Relaxed structures from a DFT study of the reaction Si-N + HCl → Si-Cl + H-N of one molecule with one Si-N bond in amorphous Si3N4

They can include metastable forms, forms that only their symmetry keeps from distorting, and reference structures, such as a clean host or a free molecule. Many lattices were held, and may come from another functional. Learned potentials proposed many of the starting structures, and made any amorphous part.

A cell of the film after the reaction (1 Cl, 1 H, 64 N and 48 Si atoms), relaxed in r2SCAN+rVV10:
114
Lattice="10.3632 -0.0408 -0.1365 -0.0434 10.8633 -0.0032 -0.1375 -0.0039 10.6154" pbc="T T T"
Si 5.662 2.178 0.166
N 7.399 10.519 0.197
Si 2.912 3.807 0.445
N 10.024 4.331 0.408
N 7.256 5.485 0.434
N 4.613 6.342 0.415
N 2.227 7.425 0.352
Si 1.379 8.937 0.379
N 4.675 3.579 0.498
N 1.791 2.389 0.603
N 2.544 10.173 0.769
Si 9.034 7.855 0.92
N 9.121 1.782 0.99
Si 5.6 5.062 0.976
N 10.276 9.016 1.121
Si 0.183 2.851 1.195
Si 8.73 5.039 1.322
Si 2.259 0.886 1.411
Si 3.217 6.571 1.455
N 2.492 5 1.722
N 6.312 1.728 1.792
N 7.559 8.185 1.799
Si 7.254 9.883 1.808
N 9.54 6.516 1.94
Si 7.919 2.206 2.245
N 3.593 1.394 2.336
N 0.953 0.487 2.421
N 8.054 3.904 2.412
N 5.606 10.073 2.528
Si -0.001 9.928 2.716
Si 5.199 0.87 2.751
N 5.538 5.165 2.75
N 0.597 3.133 2.909
N 3.728 7.337 2.909
N 8.635 10.25 2.89
Si 1.681 4.504 3.17
Si 7.499 7.563 3.425
Si 4.689 8.829 3.363
Si 6.962 4.58 3.52
Si -0.053 7.103 3.546
Si 0.8 1.615 3.691
N 0.866 8.628 3.65
Si 4.901 6.383 3.813
N 8.057 1.718 3.939
Si 3.448 2.165 3.907
N 7.689 5.983 4.037
N 5.905 7.811 4.005
N 3.021 3.863 4.053
N 0.889 5.753 4.117
N 4.954 1.448 4.327
Si 8.692 0.226 4.37
N 8.993 7.851 4.52
N 3.586 9.457 4.517
N -0.032 0.547 4.754
N 2.131 1.584 4.813
N 6.658 3.719 4.913
Si 2.039 8.688 4.899
Si 7.716 2.523 5.419
N 4.501 5.754 5.595
Si 8.237 6.455 5.594
Si 3.359 4.272 5.654
Si 1.266 0.576 5.868
Si 1.029 5.85 5.888
N 2.151 7.247 5.91
N 8.184 10.409 5.87
Si 5.179 1.679 5.979
Si 8.84 8.842 6.054
N 4.523 3.227 6.201
N 9.726 5.735 6.218
Si 3.809 9.878 6.211
Si 5.768 4.467 6.269
N 1.955 9.873 6.252
N 6.774 1.585 6.516
N 9.03 2.942 6.467
N 7.577 7.816 6.543
N 7.273 5.307 6.615
N 2.03 4.639 6.675
N 4.319 0.512 6.836
Si 3.646 7.068 6.797
N 4.682 8.476 6.796
Si 8.851 4.539 7.142
N 10.058 8.76 7.202
Si 7.598 0.316 7.349
N 0.638 0.808 7.414
H 7.027 5.886 7.413
Si 6.295 8.36 7.519
Si 9.862 1.981 7.732
Si 1.066 9.985 7.977
N 6.615 9.968 8.139
Si 3.599 1.007 8.339
Si 1.971 3.723 8.251
N 2.954 2.461 8.408
Cl 5.378 4.443 8.391
N 0.24 3.47 8.528
N 3.392 6.956 8.509
N 8.733 0.952 8.567
N 8.539 5.048 8.747
Si 10.004 7.849 8.702
N 2.676 10.432 8.658
N 6.219 7.149 8.797
N 0.485 6.362 8.919
Si 10.129 4.796 9.385
N 0.689 9.102 9.424
Si 7.536 6.239 9.535
Si 2.077 6.412 9.495
Si 4.713 7.32 9.635
N 2.235 4.709 9.687
Si 5.973 10.217 9.724
N 6.844 2.321 9.837
N 4.689 0.676 9.911
N 8.705 7.51 9.871
N 4.776 9 10.066
Si 3.502 10.14 10.095
Si 8.04 1.241 10.185

A cell of the film after the reaction (1 Cl, 1 H, 64 N and 48 Si atoms), relaxed in r2SCAN+rVV10:
114
Lattice="10.3632 -0.0408 -0.1365 -0.0434 10.8633 -0.0032 -0.1375 -0.0039 10.6154" pbc="T T T"
Si 5.693 2.215 0.159
N 7.409 10.552 0.181
N 10.054 4.348 0.407
N 7.276 5.504 0.388
N 4.623 6.366 0.421
N 2.213 7.352 0.394
Si 1.417 8.875 0.363
N 4.742 3.647 0.453
Si 3.021 3.933 0.484
N 1.879 2.466 0.59
N 2.642 10.066 0.831
Si 9.024 7.845 0.894
N 9.057 1.855 1.044
Si 5.648 5.115 0.953
N 10.305 8.965 1.095
Si 0.139 2.868 1.216
Si 8.741 5.065 1.29
Si 2.252 0.782 1.409
Si 3.251 6.592 1.488
N 6.283 1.795 1.806
N 2.564 5.011 1.798
N 7.553 8.201 1.784
Si 7.258 9.906 1.792
N 9.51 6.52 1.957
N 3.557 1.401 2.344
Si 7.884 2.263 2.259
N 8.08 3.961 2.405
N 0.975 0.45 2.454
N 5.618 10.148 2.548
N 5.552 5.239 2.71
Si 0 9.892 2.687
Si 5.188 0.941 2.785
N 0.681 3.11 2.884
N 3.743 7.4 2.913
N 8.647 10.247 2.858
Si 1.719 4.508 3.225
Si 7.515 7.608 3.442
Si 4.692 8.9 3.367
Si 6.969 4.637 3.461
Si -0.074 7.098 3.57
N 0.868 8.615 3.649
Si 0.79 1.59 3.696
Si 4.938 6.461 3.787
N 8.063 1.723 3.917
Si 3.385 2.16 3.912
N 5.917 7.891 4.002
N 3.045 3.857 4.144
N 0.867 5.733 4.145
N 7.612 6.026 4.094
Si 8.676 0.217 4.339
N 4.898 1.544 4.37
N 8.993 7.859 4.522
N 3.574 9.5 4.525
N -0.058 0.54 4.75
N 2.099 1.582 4.836
N 6.616 3.671 4.757
Si 2.035 8.695 4.904
Si 7.72 2.538 5.385
N 4.528 5.806 5.536
Si 3.406 4.329 5.729
Si 8.138 6.421 5.686
N 8.136 10.391 5.819
Si 1.233 0.552 5.865
Si 0.982 5.842 5.924
N 2.126 7.245 5.922
Si 5.166 1.788 6.026
Si 5.856 4.575 6.011
Si 8.813 8.837 6.047
Si 3.79 9.934 6.221
N 9.674 5.742 6.25
N 1.949 9.869 6.272
N 9.036 2.968 6.435
N 6.762 1.595 6.451
N 4.655 3.416 6.453
N 7.544 7.822 6.542
N 2.04 4.655 6.713
N 7.212 5.244 6.659
N 4.281 0.597 6.839
Si 3.612 7.119 6.817
N 4.647 8.513 6.807
Si 8.713 4.544 7.12
N 10.001 8.805 7.24
Si 7.544 0.311 7.281
N 0.63 0.806 7.391
Si 6.263 8.325 7.518
Si 9.84 1.974 7.705
Si 1.064 9.995 8.02
N 6.594 9.951 8.112
Si 1.978 3.739 8.284
Si 3.612 1.026 8.379
N 8.6 1.021 8.447
N 2.975 2.487 8.527
N 3.398 6.922 8.515
N 0.281 3.396 8.579
Si 10.034 7.781 8.663
N 2.693 10.458 8.685
N 8.521 4.971 8.757
N 6.167 7.051 8.757
N 0.475 6.274 8.889
N 0.912 8.849 9.337
Si 10.104 4.737 9.355
Si 7.54 6.218 9.453
Si 2.051 6.421 9.503
Si 4.714 7.314 9.633
N 2.275 4.728 9.711
Si 5.995 10.226 9.704
N 6.868 2.379 9.839
N 8.711 7.492 9.831
N 4.713 0.685 9.921
N 4.812 8.994 10.046
Si 3.538 10.126 10.107
Cl 0.255 0.509 10.197
Si 8.071 1.268 10.153
H 1.679 2.232 10.195

A cell of the film after the reaction (1 Cl, 1 H, 64 N and 48 Si atoms), relaxed in r2SCAN+rVV10:
114
Lattice="10.6199 -0.1581 -0.1058 -0.1581 10.6905 -0.1411 -0.1058 -0.1411 10.4792" pbc="T T T"
N 7.166 5.932 -0.075
Si 0.378 1.459 0.161
Si 9.953 3.571 0.161
N 8.538 9.365 0.229
N 4.086 1.624 0.275
N 9.398 1.929 0.254
N 5.393 4.24 0.342
Si 8.839 5.74 0.314
N 2.192 6.568 0.386
N 3.475 9.465 0.353
Si 6.981 10.084 0.374
Si 4.612 8.107 0.624
N 9.874 6.958 0.821
N 6.999 0.972 1.115
Si 4.468 3.097 1.138
Si 3.357 0.326 1.234
Si 5.982 5.634 1.179
N 6.048 8.901 1.211
N 8.962 4.389 1.338
Si 0.938 7.33 1.342
Si 9.373 8.455 1.432
N 1.635 1.1 1.502
N 2.984 3.981 1.531
N 4.595 6.64 1.578
N 0.444 9.068 1.649
Si 3.049 5.757 1.997
Si 1.924 2.874 2.377
Si 0.508 10.6 2.448
N 5.37 2.478 2.507
N 9.812 0.469 2.657
Si 6.861 1.54 2.7
N 6.747 5.274 2.677
N 0.358 3.34 2.824
N 1.593 6.517 2.793
N 8.288 8.066 2.781
N 3.787 0.21 2.913
Si 8.242 4.386 2.873
Si 6.711 8.788 2.875
N 8.1 2.644 3.182
Si 9.721 1.969 3.344
N 6.683 10.507 3.411
Si 4.303 1.736 3.575
N 2.916 2.665 3.785
N 3.981 5.355 3.76
N 9.396 5.33 3.943
Si 5.627 5.808 3.858
N 5.774 7.666 3.981
N 1.207 10.462 3.979
Si 9.078 7.156 4.14
Si 2.879 10.124 4.173
Si 0.144 4.286 4.332
Si 1.433 7.355 4.349
N 2.805 8.376 4.297
N -0.088 8.204 4.428
Si 3.233 4.097 4.694
N 5.324 1.547 4.915
N 10.114 2.687 4.946
Si 4.339 8.09 4.937
Si 6.092 0.062 5.038
N 1.656 4.613 5.133
Si 0.126 9.797 5.139
N 4.527 9.788 5.1
N 6.389 5.541 5.36
N 9.683 0.096 5.549
N 8.162 7.622 5.54
Si 6.52 7.167 5.901
Cl 2.841 0.86 5.971
N 1.375 6.936 6.08
H 4.241 9.96 6.074
N 4.074 3.675 6.16
Si 10.188 1.667 6.252
Si 5.167 2.337 6.401
N 4.826 7.456 6.408
N 6.726 2.95 6.488
N 6.846 -0.173 6.553
Si 6.712 4.626 6.697
Si 1.643 5.398 6.67
Si 8.525 -0.05 6.773
N 0.749 9.574 6.785
Si 8.525 7.739 7.241
N 8.342 4.553 7.314
N 8.876 1.529 7.41
Si 0.867 7.973 7.359
N 0.847 1.771 7.506
N 0.558 4.487 7.647
Si 7.924 2.868 7.672
N 9.962 6.924 7.749
N 6.915 7.306 7.667
N 8.775 9.346 7.678
Si 3.95 4.318 7.775
N 5.04 1.432 7.948
N 2.899 5.629 7.872
Si 9.77 5.199 8.006
Si 6.02 0.031 8.081
Si 1.109 0.171 8.102
N 5.585 4.75 8.094
Si 5.285 7.753 8.059
N 4.841 9.427 8.369
Si 1.283 3.137 8.498
N 3.031 3.095 8.616
N 2.051 8.11 8.611
N 2.646 0.196 8.861
Si 3.683 1.574 9.036
Si 3.179 9.361 9.082
Si 8.929 9.916 9.235
N 7.332 0.072 9.349
N 7.289 2.925 9.308
Si 2.766 6.664 9.281
N 0.053 0.022 9.527
N 4.423 7.213 9.488
Si 6.373 4.372 9.556
N 9.614 4.766 9.609
N 0.753 2.904 10.117
Si 7.678 1.602 10.297

A cell of the film after the reaction (1 Cl, 1 H, 64 N and 48 Si atoms), relaxed in r2SCAN+rVV10:
114
Lattice="10.575 -0.0639 0.2611 -0.0641 10.5987 0.2634 0.2628 0.2641 11.0132" pbc="T T T"
Si 0.556 0.643 0.042
N 5.768 4.816 0.324
N 2.082 1.368 0.423
Si 6.696 3.341 0.378
Si 6.709 6.338 0.387
Si 7.395 9.403 0.43
Si 9.254 4.984 0.472
N 1.368 6.858 0.737
Cl 9.042 8.188 0.824
N 8.299 3.68 0.998
Si 4.153 4.889 0.953
Si 2.787 7.735 1.177
Si 5.857 0.758 1.491
N 4.021 6.519 1.699
Si 2.93 1.999 1.838
N 6.435 2.33 1.778
N 7.347 10.487 1.815
N 3.555 3.642 2.002
N 9.562 5.639 2.05
N 10.343 10.47 1.966
N 6.835 6.486 2.108
N 4.968 8.86 2.081
N 4.185 0.766 2.208
Si 0.455 6.501 2.213
N 2.31 9.069 2.247
Si 8.827 0.065 2.51
Si 7.955 2.873 2.511
Si 5.345 7.221 2.616
Si 0.747 9.534 2.777
Si 3.748 9.743 2.922
N 1.627 2.502 3.025
Si 8.096 5.681 3
N 0.054 7.978 3.018
N 9.091 1.694 3.152
Si 2.432 4.077 3.224
N 1.5 5.594 3.251
Si 0.207 1.751 3.678
N 7.584 4.12 3.664
N 8.427 9.49 4.006
N 0.56 10.634 4.186
N 8.341 6.686 4.348
N 5.355 7.154 4.323
Si 9.35 8.061 4.377
N 3.749 9.321 4.559
N 3.12 4.546 4.747
Si 1.904 5.748 4.963
Si 6.778 3.875 5.192
Si 6.871 6.889 5.207
N 6.24 0.209 5.312
Si 4.07 7.779 5.326
N 5.279 2.981 5.478
Si 7.6 9.857 5.482
N 10.469 2.3 5.565
N 0.649 5.001 5.822
Si 4.643 9.995 5.828
N 6.444 5.396 5.915
N 2.642 7.013 5.897
N 10.142 8.43 5.879
Si 10.577 10.116 6.025
N 8.935 0.113 6.084
Si 3.798 3.695 6.058
N 7.756 2.896 6.24
N 7.283 8.268 6.161
N 4.013 0.703 6.285
Si 5.546 1.5 6.319
Si 9.034 1.816 6.343
Si 0.836 3.376 6.352
N 2.41 2.707 6.553
N 4.729 8.521 6.75
N 1.05 0.217 6.851
Si 2.606 1.07 7.125
Si 9.71 7.761 7.394
N 4.297 4.575 7.539
Si 5.846 5.31 7.52
Si 10.387 5.423 7.501
N 8.844 6.248 7.54
N 0.495 6.974 7.631
Si 2.127 7.308 7.61
Si 6.245 8.354 7.596
N 5.996 1.785 7.959
Si 7.357 2.829 7.995
N 8.783 1.584 8.1
N 10.531 3.796 8.133
N 7.037 4.431 8.416
N 6.268 6.785 8.361
N 2.133 8.83 8.389
N 9.649 9.129 8.441
N 6.804 9.686 8.392
Si 8.326 10.277 8.423
Si 0.665 9.754 8.487
N 3.202 0.765 8.809
Si 7.769 5.934 8.813
N 2.493 6.163 8.783
Si 3.346 4.703 8.99
N 2.291 3.322 9.204
Si 0.635 3.567 9.445
Si 5.812 1.586 9.659
Si 2.699 9.786 9.692
Si 8.913 1.704 9.847
Si 3.188 2.083 9.97
N 7.38 2.47 10.059
N 1.026 10.25 10.125
N 8.617 10.583 10.268
N 4.717 2.611 10.374
N 0.428 5.003 10.413
Si 1.883 6.008 10.447
N 8.345 6.096 10.439
H 9.535 10.14 10.428
N 10.444 2.102 10.455
N 3.381 5.178 10.671
N 5.959 0.235 10.81
N 3.668 8.909 10.794
N 6.593 8.295 10.978
Si 5.236 9.25 11.329

A cell of the film after the reaction (1 Cl, 1 H, 64 N and 48 Si atoms), relaxed in r2SCAN+rVV10:
114
Lattice="10.6199 -0.1581 -0.1058 -0.1581 10.6905 -0.1411 -0.1058 -0.1411 10.4792" pbc="T T T"
N 7.12 5.734 -0.026
Si 0.297 1.435 0.153
Si 9.964 3.621 0.164
N 4.067 1.596 0.258
N 9.366 1.99 0.341
N 5.307 4.17 0.327
Si 8.807 5.787 0.302
N 3.495 9.435 0.321
N 2.208 6.578 0.436
Si 7.018 10.154 0.484
Si 4.656 8.086 0.614
N 8.716 9.853 0.571
N 9.952 7.131 0.733
N 6.902 1.06 1.117
Si 3.355 0.298 1.173
Si 4.41 3.046 1.153
Si 5.929 5.542 1.184
N 6.081 8.907 1.244
N 9.066 4.514 1.383
N 1.618 1.113 1.507
N 2.929 3.932 1.546
Si 1.059 7.372 1.46
N 4.598 6.611 1.597
Si 9.448 8.703 1.581
N 0.57 9.096 1.813
Si 3.047 5.696 2.044
Si 1.875 2.847 2.394
N 5.296 2.487 2.566
Si 0.808 -0.009 2.729
Si 6.808 1.574 2.721
N 6.731 5.252 2.667
N 3.785 0.181 2.831
N 9.928 0.45 2.85
N 0.322 3.342 2.833
N 1.522 6.402 2.828
N 8.334 8.087 2.788
Si 8.251 4.416 2.881
Si 6.721 8.814 2.915
N 8.088 2.665 3.159
Si 9.708 1.99 3.381
N 6.775 -0.148 3.607
Si 4.217 1.702 3.589
N 3.95 5.267 3.712
N 2.815 2.59 3.839
Si 5.577 5.774 3.825
N 9.405 5.358 3.96
N 5.767 7.685 4.024
Si 2.979 9.936 4.007
N 2.849 8.226 4.075
Si 9.118 7.18 4.15
N 1.401 10.553 4.165
Si 0.128 4.303 4.336
Si 1.451 7.305 4.357
N -0.032 8.229 4.444
Si 3.191 4.047 4.704
N 5.113 1.502 4.987
N 10.079 2.726 4.965
Si 4.275 8.147 4.992
Si 5.901 0.012 5.088
N 1.638 4.619 5.133
N 4.306 9.826 5.119
Si 0.2 9.814 5.186
N 6.352 5.495 5.306
N 9.733 0.095 5.546
N 8.154 7.618 5.472
Si 6.469 7.157 5.74
N 1.452 6.939 6.078
Si 10.214 1.657 6.227
N 4.006 3.648 6.185
Si 5.141 2.345 6.423
N 4.691 7.345 6.363
N 6.814 -0.175 6.531
N 6.699 2.954 6.457
Si 8.518 -0.041 6.724
Si 6.689 4.648 6.689
Si 1.641 5.388 6.678
N 0.827 9.567 6.794
Si 8.478 7.747 7.177
N 8.318 4.55 7.313
Si 0.883 7.957 7.345
N 8.898 1.54 7.379
N 0.961 1.721 7.382
N 6.821 7.257 7.426
Si 7.912 2.857 7.631
N 0.533 4.455 7.621
N 9.967 6.911 7.642
N 8.779 9.366 7.6
Si 3.918 4.302 7.796
N 4.997 1.389 7.925
N 2.858 5.599 7.924
Si 9.757 5.199 7.97
Si 5.228 7.694 7.971
Si 5.986 -0.028 8.062
Si 1.097 0.153 8.107
N 5.557 4.709 8.094
N 4.823 9.363 8.335
Si 1.281 3.099 8.449
N 3.016 3.077 8.637
N 2.025 8.078 8.643
N 2.643 0.167 8.839
Si 3.665 1.55 9.023
Si 3.186 9.33 9.047
N 7.279 2.873 9.272
Si 2.77 6.649 9.314
Si 8.857 9.775 9.268
N 7.314 0.005 9.39
N -0.007 0.002 9.498
N 4.442 7.165 9.483
Si 6.317 4.271 9.556
N 9.634 4.849 9.613
Cl 7.91 7.759 9.589
N 0.687 2.862 10.04
Si 7.676 1.583 10.299
H 10.071 7.301 10.25

A cell of the film after the reaction (1 Cl, 1 H, 64 N and 48 Si atoms), relaxed in r2SCAN+rVV10:
114
Lattice="10.575 -0.0639 0.2611 -0.0641 10.5987 0.2634 0.2628 0.2641 11.0132" pbc="T T T"
Si 6.789 3.437 0.265
N 5.78 4.849 0.271
N 1.936 1.448 0.371
Si 6.718 6.36 0.377
Si 4.985 8.955 0.383
Si 9.3 5.021 0.45
N 1.407 6.877 0.726
Si 4.154 4.866 0.939
N 8.349 3.71 0.965
Si 2.83 7.742 1.228
Si 5.268 1.207 1.305
N 6.396 2.445 1.595
N 7.959 9.476 1.646
N 4.022 6.458 1.714
Si 2.621 2.058 1.825
N 3.429 3.641 1.955
N 9.544 5.739 1.997
N 10.416 10.482 1.979
N 6.836 6.513 2.1
N 4.865 8.787 2.093
N 3.801 0.831 2.176
Si 0.443 6.567 2.177
H 7.354 8.937 2.261
N 2.313 9.012 2.337
Si 7.902 2.847 2.447
Si 5.315 7.18 2.641
Si 8.805 10.511 2.734
Si 0.761 9.549 2.79
Cl 6.265 0.331 3.037
N 9.024 1.626 3.049
N 1.44 2.616 2.999
Si 8.098 5.69 2.983
Si 3.724 9.774 2.977
Si 2.357 4.137 3.201
N 1.471 5.669 3.246
N 10.555 7.963 3.214
Si 0.095 1.754 3.649
N 7.575 4.1 3.627
N 8.456 9.509 4.117
N 0.551 10.661 4.204
N 8.344 6.682 4.346
N 5.365 7.147 4.347
Si 9.356 8.062 4.394
N 3.797 9.354 4.621
N 3.094 4.559 4.715
Si 1.887 5.777 4.955
Si 6.763 3.845 5.169
Si 6.888 6.875 5.227
Si 4.088 7.79 5.346
N 10.405 2.308 5.543
N 5.251 2.957 5.467
N 6.275 0.146 5.645
Si 7.623 9.842 5.587
N 0.633 4.999 5.788
N 6.467 5.368 5.91
N 2.648 7.025 5.887
N 10.192 8.416 5.878
Si 3.776 3.691 6.019
Si 4.646 9.986 5.953
Si 10.594 10.12 6.052
N 7.692 2.847 6.23
N 7.293 8.239 6.209
N 3.992 0.715 6.341
Si 0.814 3.371 6.315
Si 5.531 1.517 6.394
Si 9.004 1.805 6.358
N 8.897 10.682 6.439
N 2.389 2.71 6.526
N 4.722 8.481 6.815
N 1.028 0.231 6.901
Si 2.578 1.086 7.154
Si 9.75 7.733 7.384
N 4.313 4.577 7.508
Si 5.872 5.3 7.514
Si 10.417 5.408 7.497
N 8.874 6.23 7.532
N 0.531 6.948 7.624
Si 2.148 7.336 7.594
Si 6.254 8.335 7.64
N 5.942 1.85 8.039
Si 7.373 2.83 8.026
N 8.793 1.673 8.08
N 10.6 3.8 8.133
N 7.067 4.441 8.43
N 6.283 6.764 8.371
N 2.147 8.847 8.376
N 9.668 9.055 8.455
N 6.849 9.622 8.504
Si 0.645 9.729 8.537
Si 8.381 10.236 8.48
N 3.208 0.774 8.842
Si 7.798 5.953 8.807
N 2.534 6.213 8.781
Si 3.352 4.751 8.934
N 2.381 3.324 9.194
Si 0.694 3.556 9.445
Si 5.912 1.514 9.703
Si 2.708 9.777 9.7
Si 8.948 1.658 9.799
Si 3.181 2.047 10.02
N 7.412 2.484 10.022
N 1.049 10.194 10.148
N 8.656 10.603 10.197
N 10.454 2.107 10.411
N 0.481 5.007 10.408
Si 1.929 6.027 10.442
N 8.392 6.176 10.443
N 3.434 5.172 10.623
N 4.756 2.281 10.697
N 3.687 8.94 10.824
N 6.602 8.274 10.945
Si 0.752 0.869 11.002
Si 7.581 9.735 11.125
N 6.024 10.787 11.178

A cell of the film after the reaction (1 Cl, 1 H, 64 N and 48 Si atoms), relaxed in r2SCAN+rVV10:
114
Lattice="10.575 -0.0639 0.2611 -0.0641 10.5987 0.2634 0.2628 0.2641 11.0132" pbc="T T T"
N 5.795 4.85 0.321
N 2.014 1.343 0.433
Si 6.699 3.355 0.392
Si 6.775 6.383 0.38
Si 9.267 4.974 0.467
N 1.347 6.833 0.743
Si 4.163 4.911 0.937
N 8.297 3.679 1
Si 2.707 7.741 1.294
Si 5.802 0.762 1.528
N 4.03 6.547 1.682
Si 2.878 2.005 1.816
N 6.41 2.336 1.789
N 7.339 10.524 1.797
N 10.264 10.361 1.92
N 3.522 3.653 1.967
N 9.531 5.659 2.023
N 6.874 6.515 2.095
N 4.975 8.883 2.082
N 4.132 0.764 2.196
Si 0.416 6.494 2.199
Si 8.807 0.046 2.505
Si 7.954 2.856 2.505
N 2.251 8.951 2.487
Si 5.373 7.25 2.594
Si 0.687 9.504 2.789
Si 3.724 9.733 2.925
N 1.606 2.512 3.023
Si 8.086 5.664 2.996
N 9.093 1.678 3.135
Si 2.421 4.083 3.21
N 1.49 5.611 3.249
N 10.489 7.909 3.173
Si 0.194 1.749 3.677
N 7.588 4.095 3.663
N 8.374 9.478 4.001
N 0.528 10.633 4.164
N 5.376 7.117 4.292
Si 9.3 8.045 4.348
N 8.332 6.646 4.355
N 3.782 9.334 4.552
N 3.134 4.531 4.732
Si 1.92 5.738 4.957
Si 6.785 3.829 5.19
Si 6.871 6.851 5.213
N 6.268 0.2 5.332
Si 4.08 7.763 5.259
N 5.279 2.943 5.488
Si 7.618 9.836 5.511
N 10.476 2.282 5.567
N 0.688 4.953 5.807
N 10.156 8.403 5.818
Si 4.68 9.971 5.811
N 6.448 5.346 5.91
N 2.66 7.009 5.875
Si 10.595 10.086 6.01
Si 3.801 3.671 6.051
N 7.746 2.822 6.239
N 7.341 8.222 6.189
N 4.042 0.639 6.34
Si 5.555 1.474 6.338
Si 9.056 1.777 6.346
N 8.908 10.682 6.346
Si 0.859 3.338 6.353
N 2.431 2.661 6.547
N 4.81 8.462 6.626
N 1.055 0.158 6.852
Si 2.609 1.021 7.144
Si 9.703 7.709 7.317
Si 5.897 5.232 7.526
Si 10.43 5.383 7.477
N 8.881 6.168 7.49
N 4.326 4.532 7.551
N 0.502 6.953 7.559
Si 2.122 7.294 7.597
Si 6.235 8.257 7.587
N 6.017 1.722 8
Si 7.399 2.759 8.004
N 8.822 1.56 8.117
N 10.552 3.766 8.126
N 6.933 9.685 8.235
N 6.39 6.689 8.313
N 7.099 4.359 8.425
N 2.079 8.779 8.448
N 9.643 9.036 8.416
Si 0.628 9.7 8.518
Si 8.48 10.282 8.504
N 2.452 6.11 8.744
H 6.239 10.248 8.702
N 3.161 0.752 8.83
Si 7.847 5.868 8.791
Si 3.342 4.681 8.982
N 2.283 3.312 9.218
Cl 4.716 8.5 9.205
Si 0.624 3.544 9.453
Si 5.793 1.657 9.71
Si 2.655 9.772 9.746
Si 8.9 1.627 9.897
Si 3.137 2.055 9.987
N 7.369 2.453 10.1
N 0.975 10.23 10.114
N 8.588 10.548 10.256
N 4.66 2.617 10.415
N 0.435 4.984 10.417
Si 1.884 6.004 10.435
N 8.409 6.145 10.431
N 10.415 2.102 10.481
N 3.41 5.219 10.641
N 5.926 0.223 10.797
Si 0.747 0.852 11.031
N 6.731 8.369 11.068
N 3.426 9.19 11.157
Si 5.145 9.193 11.287
Si 7.471 9.92 11.328
